Relaxed surfaces of CuITeSe (P21/c)

Miller indices refer to the conventional cell with roughly a = 8.3 Å, b = 4.9 Å, c = 12.8 Å, beta = 116.4°. A slab's termination, or an adsorbate's site, needn't be the most stable one. Unless it was free, the lattice is the bulk crystal's, which may come from another functional.

A (001) slab (4 Cu, 4 I, 4 Se and 4 Te atoms), relaxed in r2SCAN+rVV10:
16
Lattice="4.8083 0 0 0 8.4222 0 0 0 23.3293" pbc="T T F"
I 0.653 5.679 7.062
Te 2.4 0.232 7.614
Se 3.37 2.598 7.762
Cu 1.72 4.028 8.749
Cu 4.173 7.251 8.718
Se 0.96 0.244 9.808
Te 0.007 2.629 9.973
I 3.031 5.639 10.424
I 1.778 2.783 12.905
Te 4.801 5.794 13.356
Se 3.848 8.178 13.521
Cu 0.635 1.171 14.612
Cu 3.088 4.394 14.581
Se 1.438 5.824 15.567
Te 2.408 8.191 15.715
I 4.155 2.743 16.267
